Relaxed structures from a DFT study of Sn on Si's site at the Si core of the basal 30° Shockley partial in SiC (P63mc)

They can include metastable forms and reference structures, such as a clean host or a free molecule. Learned potentials proposed many of the starting structures, and made any amorphous part.

The defect in the dipole's cell (C448Si447Sn, charge -2), relaxed in r2SCAN:
896
Lattice="19.1785 -20.1684 -0.681 18.2296 20.1684 0.7312 0 0 12.3107" pbc="T T T"
Si 11.866 0.266 0.042
Si 20.808 -2.2 0.129
C 15.393 -0.33 0.084
C 17.272 -17.955 0.192
Si 20.836 -17.332 0.193
C 20.892 -5.354 0.238
Si 19.101 -4.729 0.227
C 19.045 -2.834 0.156
C 24.389 -2.808 0.162
Si 15.488 -2.218 0.192
Si 26.152 -2.153 0.164
C 15.555 -15.43 0.29
C 20.891 -15.441 0.25
Si 19.117 -14.812 0.264
C 19.146 -12.912 0.299
C 24.506 -12.927 0.319
Si 15.591 -12.288 0.332
Si 20.929 -12.293 0.298
C 15.594 -10.401 0.328
C 20.933 -10.398 0.304
Si 17.371 -9.772 0.304
Si 22.714 -9.766 0.322
C 17.361 -7.878 0.283
C 22.703 -7.863 0.313
Si 15.582 -7.261 0.298
Si 20.916 -7.246 0.281
C 15.56 -5.375 0.27
C 26.263 -5.325 0.336
Si 13.78 -4.755 0.31
Si 24.458 -4.704 0.265
C 13.74 -2.863 0.274
Si 10.248 -2.316 0.334
C 13.811 -12.897 0.371
C 10.258 -10.388 0.429
C 26.289 -10.405 0.381
Si 12.038 -9.773 0.378
Si 28.071 -9.771 0.448
C 12.033 -7.891 0.356
Si 10.253 -7.284 0.416
Si 26.277 -7.227 0.379
C 10.249 -5.413 0.419
C 30.021 -2.871 0.446
C 28.065 -7.857 0.471
Si 8.478 -4.783 0.493
Si 29.911 -4.732 0.507
C 8.486 -2.906 0.531
C 31.687 -5.371 0.591
Si 4.999 -2.219 0.645
Si 8.664 0.251 0.586
C 3.222 -2.846 0.661
Si 31.778 -2.196 0.662
C 5.075 -0.328 0.742
C 31.88 -0.297 0.84
Si 3.326 0.317 0.771
Si 35.424 0.326 0.837
Si 30.162 0.399 0.915
C 3.427 2.203 0.868
Si 7.049 2.787 0.931
C 8.848 2.116 0.982
C 30.213 2.282 1.018
Si 33.743 2.848 0.964
C 7.092 4.686 0.995
Si 5.304 5.335 0.965
Si 7.113 7.857 1.042
Si 28.483 2.988 1.141
Si 10.696 5.295 1.12
Si 32.024 5.379 1.074
C 10.692 7.211 1.125
C 28.491 4.84 1.165
Si 26.711 5.425 1.243
C 26.709 7.302 1.235
Si 12.473 7.851 1.205
Si 28.491 7.906 1.176
C 12.466 9.752 1.213
Si 24.927 10.4 1.227
C 24.929 12.281 1.221
Si 12.48 12.912 1.243
C 24.994 2.254 1.317
Si 12.521 2.786 1.347
C 12.498 4.684 1.255
C 23.18 4.754 1.323
Si 16.076 5.348 1.325
Si 21.403 5.372 1.342
C 16.054 7.244 1.282
C 21.384 7.264 1.309
Si 17.829 7.875 1.303
Si 23.154 7.898 1.285
C 17.82 9.763 1.29
C 23.15 9.777 1.265
Si 14.252 10.385 1.259
Si 19.598 10.399 1.29
C 14.259 12.282 1.278
C 19.605 12.291 1.296
Si 17.83 12.915 1.304
Si 23.159 12.91 1.267
C 17.856 14.803 1.336
C 23.175 14.791 1.297
Si 16.085 15.438 1.335
Si 21.411 15.432 1.333
Si 25.069 0.353 1.437
C 14.339 2.19 1.416
C 19.703 2.216 1.425
Si 17.915 2.837 1.423
Si 23.22 2.866 1.371
C 17.865 4.725 1.356
C 16.138 17.332 1.398
Si 17.927 17.967 1.414
C 23.336 -0.298 1.525
Si 19.803 0.32 1.532
C 18.005 19.859 1.492
C 18.056 -0.322 1.572
Si 14.45 0.299 1.597
C 19.933 -17.958 1.717
Si 18.169 -17.328 1.739
C 16.39 -2.846 1.731
C 21.715 -2.824 1.692
Si 18.145 -2.21 1.684
Si 23.482 -2.184 1.682
C 12.662 -0.352 1.69
C 18.219 -15.437 1.797
Si 16.451 -14.807 1.83
Si 21.795 -14.819 1.799
C 21.824 -12.916 1.835
Si 18.257 -12.292 1.842
C 18.261 -10.4 1.842
Si 20.04 -9.77 1.839
C 14.694 -7.879 1.846
C 20.029 -7.872 1.822
Si 18.246 -7.253 1.815
C 18.222 -5.364 1.778
C 23.574 -5.337 1.814
Si 16.439 -4.739 1.791
Si 21.774 -4.719 1.772
C 26.996 -2.793 1.77
Si 12.827 -2.233 1.805
C 16.476 -12.911 1.863
Si 12.93 -12.273 1.92
Si 23.609 -12.297 1.855
C 12.929 -10.394 1.909
C 23.61 -10.398 1.868
Si 14.705 -9.771 1.869
Si 25.392 -9.765 1.911
C 25.384 -7.853 1.914
Si 12.913 -7.265 1.883
Si 23.594 -7.234 1.856
C 12.893 -5.379 1.866
Si 11.112 -4.757 1.941
Si 27.144 -4.688 1.886
C 11.067 -2.832 1.948
Si 9.366 -9.773 1.976
C 9.362 -7.897 1.961
Si 7.589 -7.275 2.02
Si 28.964 -7.217 2.029
C 7.598 -5.4 2.042
C 28.972 -5.295 2.043
Si 5.838 -4.749 2.101
Si 7.664 -2.256 2.112
Sn 29.006 -2.153 2.143
Si 32.584 -4.727 2.157
C 5.877 -2.857 2.158
C 32.631 -2.827 2.226
Si 2.35 -2.205 2.211
C 7.826 -0.367 2.189
Si 34.436 -2.199 2.264
C 2.421 -0.314 2.287
Si 0.669 0.323 2.312
Si 6.024 0.291 2.27
C 34.524 -0.306 2.366
Si 32.767 0.334 2.408
Si 27.622 0.602 2.362
C 6.127 2.176 2.438
Si 4.343 2.82 2.425
C 29.3 -0.097 2.492
C 32.846 2.223 2.5
C 4.397 4.714 2.487
Si 9.779 2.727 2.611
Si 31.1 2.877 2.572
C 9.792 4.646 2.623
C 31.129 4.763 2.62
Si 8 5.308 2.558
C 8.011 7.222 2.587
C 27.605 2.409 2.709
Si 29.374 5.423 2.699
C 29.38 7.301 2.708
Si 9.794 7.847 2.653
C 9.788 9.754 2.677
Si 11.569 10.391 2.742
Si 25.842 2.935 2.827
C 25.82 4.804 2.801
Si 13.394 5.327 2.796
Si 24.051 5.402 2.846
C 13.377 7.229 2.759
C 18.722 7.254 2.849
C 24.042 7.286 2.822
Si 15.155 7.863 2.809
Si 20.494 7.884 2.845
Si 25.819 7.905 2.779
C 15.147 9.755 2.804
C 20.487 9.77 2.828
C 25.816 9.779 2.759
Si 16.927 10.393 2.826
Si 22.263 10.403 2.808
C 11.569 12.3 2.768
C 16.935 12.288 2.839
C 22.268 12.29 2.808
Si 15.156 12.913 2.827
Si 20.496 12.916 2.836
C 11.607 2.136 2.888
C 22.352 2.231 2.929
Si 15.236 2.823 2.945
C 15.191 4.713 2.864
C 20.526 4.736 2.893
Si 18.745 5.36 2.888
C 15.182 14.805 2.859
C 20.519 14.8 2.866
Si 18.751 15.436 2.884
C 18.799 17.328 2.942
C 26.05 -0.244 2.993
Si 22.441 0.336 3.046
C 17.035 2.206 2.971
Si 20.574 2.848 2.95
C 15.402 -0.334 3.129
C 20.694 -0.311 3.091
Si 17.146 0.311 3.086
C 19.043 -2.834 3.238
Si 20.805 -2.199 3.212
C 17.272 -17.955 3.269
Si 20.838 -17.333 3.268
C 20.891 -15.441 3.328
Si 19.117 -14.812 3.341
C 15.561 -5.375 3.345
C 20.891 -5.354 3.319
Si 19.1 -4.729 3.307
C 13.741 -2.867 3.331
C 24.406 -2.789 3.27
Si 15.489 -2.222 3.257
Si 26.177 -2.123 3.276
Si 11.789 0.256 3.291
C 15.556 -15.43 3.368
C 13.812 -12.898 3.45
C 19.146 -12.913 3.377
C 24.504 -12.924 3.396
Si 15.592 -12.288 3.409
Si 20.93 -12.293 3.375
C 15.594 -10.401 3.403
C 20.933 -10.398 3.381
Si 17.371 -9.772 3.381
Si 22.714 -9.766 3.4
C 12.033 -7.891 3.433
C 17.361 -7.878 3.359
C 22.703 -7.864 3.392
Si 15.582 -7.261 3.375
Si 20.916 -7.246 3.36
C 26.268 -5.314 3.433
Si 13.781 -4.757 3.383
Si 24.465 -4.694 3.354
C 10.257 -10.387 3.507
C 26.289 -10.404 3.46
Si 12.038 -9.773 3.454
Si 28.071 -9.769 3.524
C 28.065 -7.855 3.548
Si 10.253 -7.286 3.484
Si 26.278 -7.221 3.466
C 10.247 -5.415 3.49
Si 8.476 -4.789 3.581
C 8.474 -2.917 3.641
Si 10.228 -2.314 3.594
C 31.685 -5.365 3.675
Si 29.914 -4.716 3.651
C 3.222 -2.845 3.732
Si 5 -2.218 3.714
C 30.035 -2.851 3.848
Si 31.789 -2.186 3.808
C 5.083 -0.327 3.785
Si 3.329 0.316 3.828
Si 8.592 0.265 3.834
C 31.872 -0.289 3.948
Si 35.427 0.326 3.916
C 3.429 2.203 3.943
Si 30.131 0.402 4.046
Si 7.034 2.803 4.017
Si 33.744 2.849 4.043
Si 5.301 5.34 4.042
C 8.813 2.139 4.079
C 30.215 2.276 4.129
C 7.084 4.696 4.073
Si 7.113 7.858 4.12
C 10.217 -0.506 4.155
Si 28.477 2.942 4.235
Si 10.698 5.296 4.194
Si 32.025 5.379 4.154
C 10.693 7.211 4.201
C 12.503 4.688 4.326
C 28.486 4.815 4.25
Si 26.713 5.42 4.322
C 26.711 7.299 4.313
Si 12.474 7.851 4.282
Si 28.491 7.909 4.255
C 12.467 9.752 4.29
C 23.15 9.777 4.343
Si 14.251 10.386 4.336
Si 24.928 10.401 4.305
C 24.929 12.282 4.298
Si 12.478 12.915 4.323
Si 23.159 12.91 4.343
C 24.994 2.266 4.391
Si 12.534 2.796 4.418
Si 23.221 2.868 4.447
C 17.863 4.724 4.435
C 23.179 4.756 4.4
Si 16.075 5.346 4.403
Si 21.403 5.373 4.42
C 16.053 7.243 4.36
C 21.384 7.265 4.387
Si 17.828 7.874 4.381
Si 23.154 7.898 4.363
C 17.82 9.763 4.368
Si 19.598 10.399 4.368
C 14.258 12.285 4.356
C 19.605 12.291 4.374
Si 17.83 12.915 4.383
C 17.856 14.803 4.414
C 23.175 14.792 4.37
Si 16.085 15.438 4.414
Si 21.411 15.432 4.408
Si 25.109 0.373 4.499
C 14.355 2.191 4.488
C 19.7 2.216 4.504
Si 17.912 2.835 4.502
C 16.138 17.332 4.476
Si 17.927 17.967 4.491
C 23.356 -0.287 4.588
Si 19.793 0.32 4.613
C 18.006 19.859 4.571
C 12.846 -0.368 4.747
C 18.038 -0.32 4.653
Si 14.534 0.298 4.659
C 19.936 -17.959 4.795
Si 18.17 -17.329 4.817
C 16.379 -2.843 4.81
C 21.718 -2.821 4.773
Si 18.138 -2.209 4.763
Si 23.484 -2.172 4.767
C 18.22 -15.438 4.875
Si 16.451 -14.807 4.908
Si 21.792 -14.814 4.877
C 16.476 -12.91 4.941
C 21.822 -12.914 4.913
Si 18.257 -12.292 4.92
Si 23.609 -12.297 4.933
C 18.261 -10.4 4.92
C 23.61 -10.397 4.946
Si 14.709 -9.776 4.947
Si 20.039 -9.77 4.917
C 14.705 -7.892 4.924
C 20.027 -7.872 4.9
Si 18.244 -7.253 4.893
Si 23.594 -7.234 4.934
C 12.926 -5.418 4.943
C 18.219 -5.364 4.857
C 23.574 -5.338 4.891
Si 16.433 -4.737 4.87
Si 21.776 -4.717 4.851
C 27.203 -2.734 4.879
Si 12.872 -2.26 4.879
Si 12.93 -12.272 4.998
C 12.93 -10.393 4.987
Si 25.393 -9.764 4.99
C 9.365 -7.89 5.039
C 25.384 -7.853 4.994
Si 12.93 -7.285 4.96
Si 11.153 -4.836 5.016
Si 27.188 -4.664 4.972
C 11.166 -3.008 5.017
Si 9.367 -9.77 5.054
Si 7.588 -7.276 5.099
Si 28.962 -7.233 5.11
C 7.59 -5.405 5.122
C 28.969 -5.336 5.133
Si 5.829 -4.755 5.18
Si 32.594 -4.725 5.238
C 5.844 -2.87 5.237
Si 7.601 -2.248 5.194
C 32.672 -2.83 5.324
Si 2.357 -2.206 5.288
Si 29.045 -2.148 5.265
C 7.614 -0.358 5.289
Si 34.454 -2.198 5.352
C 2.44 -0.314 5.364
C 34.537 -0.305 5.445
Si 0.677 0.322 5.39
Si 5.928 0.307 5.361
C 29.171 -0.257 5.533
Si 32.786 0.338 5.481
C 6.103 2.189 5.518
Si 4.333 2.831 5.504
C 32.853 2.226 5.58
C 4.391 4.721 5.565
Si 8.002 5.308 5.634
Si 9.797 2.741 5.68
Si 31.106 2.882 5.655
C 9.798 4.653 5.7
C 31.132 4.766 5.702
C 8.012 7.221 5.665
Si 9.794 7.847 5.73
C 27.591 2.375 5.782
Si 29.377 5.425 5.77
C 13.376 7.228 5.838
C 29.381 7.302 5.784
C 9.788 9.754 5.754
C 25.817 9.781 5.837
Si 11.57 10.39 5.821
C 11.57 12.296 5.846
C 10.243 -0.515 5.894
C 11.637 2.154 5.947
Si 25.837 2.931 5.902
C 15.189 4.712 5.945
C 25.821 4.8 5.88
Si 13.392 5.325 5.877
Si 24.052 5.401 5.924
C 18.722 7.254 5.927
C 24.043 7.285 5.9
Si 15.154 7.863 5.887
Si 20.495 7.884 5.923
Si 25.82 7.905 5.857
C 15.146 9.756 5.882
C 20.487 9.77 5.906
Si 16.927 10.393 5.904
Si 22.264 10.403 5.886
C 16.935 12.288 5.917
C 22.27 12.291 5.886
Si 15.156 12.913 5.905
Si 20.497 12.916 5.914
C 15.187 14.802 5.938
C 20.521 14.801 5.944
C 25.948 -0.285 6.044
C 22.355 2.231 6.007
Si 15.233 2.823 6.025
Si 20.575 2.848 6.028
C 20.527 4.736 5.97
Si 18.745 5.36 5.966
Si 18.753 15.437 5.962
C 18.802 17.33 6.02
Si 22.452 0.338 6.114
Si 27.593 0.556 6.147
C 17.032 2.206 6.053
C 15.393 -0.33 6.24
C 20.702 -0.31 6.165
Si 11.866 0.266 6.197
Si 17.141 0.312 6.184
C 17.274 -17.954 6.349
Si 20.837 -17.332 6.348
C 19.044 -2.834 6.314
C 24.427 -2.801 6.335
Si 15.487 -2.218 6.347
Si 20.807 -2.199 6.289
Si 26.208 -2.139 6.34
C 15.557 -15.43 6.447
C 20.891 -15.441 6.405
Si 19.118 -14.811 6.419
C 17.36 -7.878 6.438
Si 20.915 -7.246 6.437
C 15.56 -5.375 6.425
C 20.891 -5.354 6.395
Si 19.1 -4.729 6.383
Si 24.469 -4.698 6.428
C 13.74 -2.863 6.429
C 13.811 -12.898 6.528
C 19.147 -12.912 6.454
C 24.506 -12.927 6.474
Si 15.591 -12.288 6.488
Si 20.93 -12.293 6.453
C 15.594 -10.401 6.483
C 20.933 -10.398 6.459
C 26.288 -10.406 6.537
Si 12.038 -9.773 6.533
Si 17.371 -9.773 6.459
Si 22.714 -9.766 6.478
C 12.032 -7.891 6.511
C 22.702 -7.863 6.469
Si 15.581 -7.261 6.453
Si 26.282 -7.215 6.542
C 26.277 -5.302 6.506
Si 13.78 -4.755 6.465
Si 10.248 -2.315 6.489
C 10.258 -10.389 6.585
Si 28.07 -9.773 6.603
C 28.063 -7.863 6.628
Si 10.253 -7.284 6.572
C 10.249 -5.413 6.575
Si 8.478 -4.783 6.648
Si 29.896 -4.701 6.7
C 8.486 -2.906 6.686
Si 8.664 0.251 6.741
C 31.675 -5.352 6.75
C 3.223 -2.846 6.816
C 29.947 -2.804 6.785
Si 4.999 -2.219 6.8
Si 31.766 -2.189 6.854
C 5.075 -0.328 6.897
Si 3.326 0.317 6.926
C 31.885 -0.296 7
Si 35.428 0.327 6.995
C 3.427 2.203 7.023
Si 30.15 0.352 7.08
C 8.848 2.116 7.137
Si 7.049 2.787 7.086
Si 33.746 2.849 7.122
C 7.092 4.685 7.149
Si 5.304 5.335 7.12
C 30.205 2.249 7.189
Si 32.025 5.379 7.234
Si 7.113 7.856 7.198
Si 28.484 2.974 7.303
C 28.491 4.83 7.323
Si 10.696 5.295 7.275
C 10.693 7.211 7.279
Si 28.492 7.905 7.333
C 12.498 4.684 7.41
Si 26.713 5.42 7.399
C 16.054 7.244 7.438
C 26.71 7.299 7.39
Si 12.473 7.851 7.36
Si 23.155 7.896 7.441
C 12.466 9.751 7.369
C 17.82 9.763 7.446
C 23.15 9.776 7.421
Si 14.25 10.388 7.414
Si 19.598 10.399 7.446
Si 24.927 10.4 7.383
C 14.254 12.289 7.433
C 24.929 12.281 7.377
Si 12.473 12.922 7.4
Si 23.159 12.91 7.422
C 24.996 2.252 7.471
Si 12.521 2.786 7.503
Si 23.222 2.865 7.527
C 17.864 4.726 7.512
C 23.181 4.753 7.478
Si 16.076 5.348 7.48
Si 21.404 5.372 7.497
C 21.385 7.264 7.465
Si 17.829 7.875 7.458
C 19.605 12.291 7.452
Si 17.83 12.915 7.46
C 17.858 14.802 7.492
C 23.175 14.791 7.452
Si 16.088 15.438 7.493
Si 21.412 15.432 7.488
Si 25.073 0.352 7.591
C 14.339 2.19 7.572
C 19.702 2.216 7.58
Si 17.915 2.837 7.578
C 16.148 17.332 7.559
Si 17.932 17.967 7.572
C 18.008 19.859 7.649
C 18.055 -0.321 7.728
C 23.339 -0.297 7.679
Si 19.802 0.322 7.688
C 21.724 -2.823 7.847
Si 18.143 -2.21 7.84
Si 23.497 -2.182 7.839
C 12.662 -0.351 7.846
Si 14.449 0.299 7.752
C 19.935 -17.958 7.873
Si 18.171 -17.327 7.895
C 18.221 -5.365 7.933
Si 16.438 -4.739 7.946
Si 21.777 -4.719 7.927
C 16.389 -2.846 7.886
C 18.22 -15.437 7.952
Si 16.453 -14.806 7.985
Si 21.795 -14.819 7.954
C 16.477 -12.91 8.019
C 21.824 -12.916 7.99
Si 18.258 -12.292 7.997
Si 23.609 -12.298 8.01
C 18.261 -10.4 7.997
C 23.61 -10.398 8.023
Si 14.704 -9.771 8.025
Si 20.039 -9.77 7.994
C 14.694 -7.879 8.002
C 20.028 -7.873 7.977
Si 12.913 -7.265 8.038
Si 18.245 -7.254 7.97
Si 23.594 -7.234 8.011
C 12.893 -5.379 8.021
C 23.577 -5.337 7.968
C 27.204 -2.723 7.961
Si 12.826 -2.233 7.96
Si 12.929 -12.273 8.075
C 12.928 -10.394 8.064
Si 9.365 -9.773 8.131
Si 25.393 -9.764 8.066
C 9.362 -7.898 8.116
C 25.384 -7.851 8.069
Si 11.112 -4.757 8.097
Si 27.189 -4.657 8.051
C 11.066 -2.832 8.103
Si 7.589 -7.275 8.175
Si 28.963 -7.23 8.183
C 7.598 -5.4 8.197
C 28.972 -5.325 8.201
Si 5.838 -4.749 8.257
Si 32.586 -4.722 8.313
C 5.877 -2.857 8.314
Si 7.664 -2.256 8.268
Si 29.054 -2.155 8.299
C 7.826 -0.367 8.345
C 32.643 -2.827 8.385
Si 2.353 -2.205 8.367
Si 34.443 -2.198 8.422
C 2.423 -0.314 8.443
Si 6.024 0.291 8.425
C 34.525 -0.305 8.522
Si 0.671 0.324 8.468
Si 27.634 0.552 8.507
C 29.272 -0.289 8.621
Si 32.768 0.334 8.563
C 6.127 2.176 8.593
Si 4.344 2.82 8.58
C 4.397 4.713 8.642
C 32.848 2.222 8.656
Si 31.098 2.865 8.729
Si 8 5.307 8.713
C 8.011 7.22 8.742
Si 9.779 2.727 8.767
C 9.793 4.646 8.778
C 31.129 4.755 8.776
Si 9.794 7.846 8.808
C 9.789 9.752 8.831
C 27.617 2.371 8.865
Si 29.375 5.418 8.855
C 13.377 7.229 8.914
C 29.381 7.298 8.864
Si 25.82 7.903 8.935
C 25.816 9.778 8.915
Si 11.57 10.39 8.898
C 11.569 12.298 8.923
C 11.607 2.136 9.044
Si 25.851 2.918 8.982
C 15.191 4.713 9.019
C 20.526 4.736 9.048
C 25.827 4.792 8.956
Si 13.394 5.327 8.951
Si 18.745 5.36 9.043
Si 24.055 5.396 9.001
C 18.722 7.254 9.004
C 24.044 7.282 8.978
Si 15.155 7.864 8.964
Si 20.495 7.884 9.001
C 15.146 9.757 8.959
C 20.487 9.769 8.983
Si 16.927 10.393 8.982
Si 22.263 10.402 8.964
C 16.933 12.289 8.994
C 22.269 12.289 8.964
Si 15.154 12.915 8.982
Si 20.497 12.915 8.991
C 15.182 14.806 9.015
C 20.52 14.8 9.022
Si 18.754 15.436 9.04
C 26.049 -0.249 9.145
C 17.035 2.206 9.126
C 22.353 2.23 9.084
Si 15.236 2.823 9.1
Si 20.574 2.848 9.105
C 18.805 17.328 9.098
C 20.694 -0.311 9.244
Si 17.146 0.311 9.241
Si 22.441 0.336 9.198
C 15.401 -0.334 9.284
C 17.274 -17.954 9.424
Si 20.838 -17.333 9.424
C 19.042 -2.834 9.391
C 24.44 -2.79 9.41
Si 15.488 -2.222 9.412
Si 20.805 -2.2 9.363
Si 26.231 -2.121 9.426
Si 11.789 0.256 9.446
C 15.557 -15.43 9.522
C 20.892 -15.441 9.483
Si 19.118 -14.812 9.497
C 19.146 -12.913 9.532
Si 20.93 -12.293 9.53
C 20.932 -10.399 9.536
Si 17.371 -9.772 9.536
C 17.361 -7.878 9.515
C 22.701 -7.866 9.545
Si 15.582 -7.261 9.531
Si 20.915 -7.247 9.514
C 15.561 -5.375 9.5
C 20.89 -5.356 9.471
Si 13.781 -4.757 9.538
Si 19.099 -4.73 9.46
Si 24.474 -4.693 9.503
C 13.741 -2.867 9.486
C 13.813 -12.897 9.603
C 24.503 -12.925 9.552
Si 15.592 -12.287 9.563
C 15.594 -10.401 9.558
C 26.288 -10.408 9.614
Si 12.038 -9.773 9.609
Si 22.713 -9.767 9.555
C 12.033 -7.891 9.588
Si 10.252 -7.285 9.64
Si 26.282 -7.218 9.616
C 10.247 -5.415 9.645
C 26.277 -5.305 9.58
C 10.257 -10.387 9.662
Si 28.069 -9.774 9.679
C 28.063 -7.865 9.701
Si 8.476 -4.789 9.737
Si 10.228 -2.314 9.75
C 31.674 -5.353 9.827
Si 29.893 -4.705 9.77
C 8.474 -2.917 9.797
C 29.938 -2.807 9.822
C 3.223 -2.845 9.889
Si 5.001 -2.218 9.87
Si 31.757 -2.188 9.927
C 5.084 -0.327 9.941
Si 3.33 0.316 9.984
Si 8.592 0.265 9.989
C 31.861 -0.295 10.094
Si 35.428 0.327 10.07
C 3.43 2.203 10.098
Si 30.105 0.357 10.173
C 8.813 2.139 10.234
Si 7.034 2.803 10.172
Si 33.746 2.849 10.197
C 7.084 4.696 10.229
Si 5.3 5.339 10.198
C 10.218 -0.506 10.31
C 30.206 2.245 10.271
Si 10.698 5.295 10.349
Si 32.027 5.381 10.305
Si 7.112 7.856 10.275
Si 28.477 2.928 10.39
C 28.487 4.805 10.404
C 10.693 7.211 10.356
Si 12.474 7.85 10.437
Si 28.491 7.908 10.409
C 12.467 9.751 10.445
C 24.994 2.261 10.546
C 12.503 4.688 10.482
Si 26.715 5.414 10.477
C 16.053 7.243 10.515
C 21.385 7.264 10.542
C 26.712 7.295 10.468
Si 17.828 7.874 10.536
Si 23.155 7.896 10.518
C 17.82 9.763 10.523
C 23.151 9.776 10.498
Si 14.25 10.388 10.491
Si 19.598 10.398 10.523
Si 24.928 10.401 10.46
C 14.254 12.288 10.511
C 19.605 12.29 10.529
C 24.93 12.282 10.453
Si 12.473 12.921 10.477
Si 17.83 12.915 10.538
Si 23.159 12.91 10.498
C 23.176 14.791 10.525
C 14.355 2.191 10.644
Si 12.534 2.796 10.574
Si 23.222 2.866 10.601
C 17.863 4.724 10.59
C 23.181 4.754 10.555
Si 16.075 5.346 10.558
Si 21.404 5.372 10.574
C 17.858 14.802 10.569
Si 16.088 15.438 10.568
Si 21.412 15.432 10.564
C 16.147 17.331 10.628
Si 17.932 17.967 10.646
C 23.354 -0.29 10.738
Si 25.106 0.369 10.651
C 19.7 2.215 10.659
Si 17.912 2.835 10.657
C 18.008 19.859 10.726
C 18.038 -0.32 10.808
Si 14.534 0.298 10.814
Si 19.793 0.32 10.767
C 21.717 -2.822 10.916
Si 18.138 -2.209 10.917
Si 23.484 -2.177 10.904
C 12.846 -0.368 10.902
C 19.936 -17.959 10.95
Si 18.17 -17.329 10.972
C 18.22 -15.438 11.03
Si 21.792 -14.815 11.033
Si 18.244 -7.253 11.048
C 18.219 -5.364 11.011
C 23.573 -5.342 11.038
Si 16.433 -4.737 11.025
Si 21.776 -4.719 11.001
C 16.379 -2.843 10.965
C 27.19 -2.738 11.042
Si 12.872 -2.26 11.035
Si 16.451 -14.807 11.063
C 16.476 -12.91 11.096
C 21.822 -12.914 11.069
Si 18.257 -12.292 11.075
Si 23.608 -12.298 11.088
C 12.93 -10.393 11.142
C 18.261 -10.4 11.075
C 23.609 -10.399 11.101
Si 14.709 -9.776 11.102
Si 20.039 -9.77 11.072
Si 25.392 -9.767 11.142
C 14.705 -7.892 11.079
C 20.027 -7.872 11.055
C 25.383 -7.857 11.142
Si 12.93 -7.285 11.116
Si 23.593 -7.237 11.085
C 12.927 -5.418 11.098
Si 27.184 -4.669 11.127
Si 12.93 -12.272 11.151
Si 9.367 -9.77 11.209
C 9.365 -7.89 11.195
Si 11.153 -4.836 11.171
C 11.166 -3.008 11.172
Si 7.588 -7.276 11.254
Si 28.961 -7.237 11.256
C 7.59 -5.405 11.278
C 28.968 -5.342 11.267
Si 5.829 -4.755 11.335
Si 7.601 -2.248 11.35
Si 29.033 -2.154 11.337
Si 32.592 -4.727 11.387
C 5.844 -2.87 11.393
C 32.667 -2.832 11.444
Si 2.357 -2.206 11.445
C 7.615 -0.358 11.444
Si 34.451 -2.198 11.49
C 2.44 -0.314 11.52
Si 0.677 0.322 11.545
Si 5.928 0.306 11.517
C 34.531 -0.305 11.595
Si 32.778 0.337 11.628
C 29.162 -0.265 11.69
C 6.103 2.189 11.674
C 32.851 2.225 11.73
Si 4.333 2.831 11.66
C 4.391 4.721 11.721
Si 9.797 2.741 11.835
Si 31.106 2.883 11.793
C 31.133 4.767 11.847
Si 8.002 5.308 11.79
C 8.011 7.221 11.82
C 27.589 2.37 11.939
C 9.798 4.653 11.855
Si 29.377 5.425 11.921
C 29.381 7.302 11.937
Si 9.794 7.846 11.886
C 9.788 9.753 11.909
C 10.243 -0.515 12.049
C 25.821 4.799 12.035
Si 13.392 5.324 12.033
C 13.376 7.228 11.994
Si 15.154 7.863 12.042
Si 25.82 7.905 12.011
C 15.146 9.755 12.036
C 25.817 9.78 11.991
Si 11.57 10.389 11.975
Si 22.264 10.403 12.041
C 11.57 12.294 12
C 22.27 12.291 12.041
C 11.637 2.154 12.103
Si 25.837 2.929 12.057
C 15.189 4.712 12.1
C 20.527 4.735 12.125
Si 18.745 5.359 12.12
Si 24.051 5.4 12.079
C 18.722 7.254 12.082
C 24.043 7.285 12.055
Si 20.495 7.884 12.078
C 20.487 9.769 12.061
Si 16.927 10.392 12.059
C 16.935 12.287 12.071
Si 15.156 12.912 12.059
Si 20.497 12.916 12.069
C 15.186 14.802 12.091
C 20.521 14.801 12.099
Si 18.753 15.437 12.117
C 25.936 -0.291 12.199
C 17.033 2.206 12.208
C 22.356 2.23 12.161
Si 15.233 2.822 12.181
Si 20.576 2.847 12.182
C 18.803 17.33 12.176
C 20.702 -0.312 12.318
Si 17.142 0.311 12.339
Si 22.452 0.335 12.266
Si 27.583 0.547 12.308
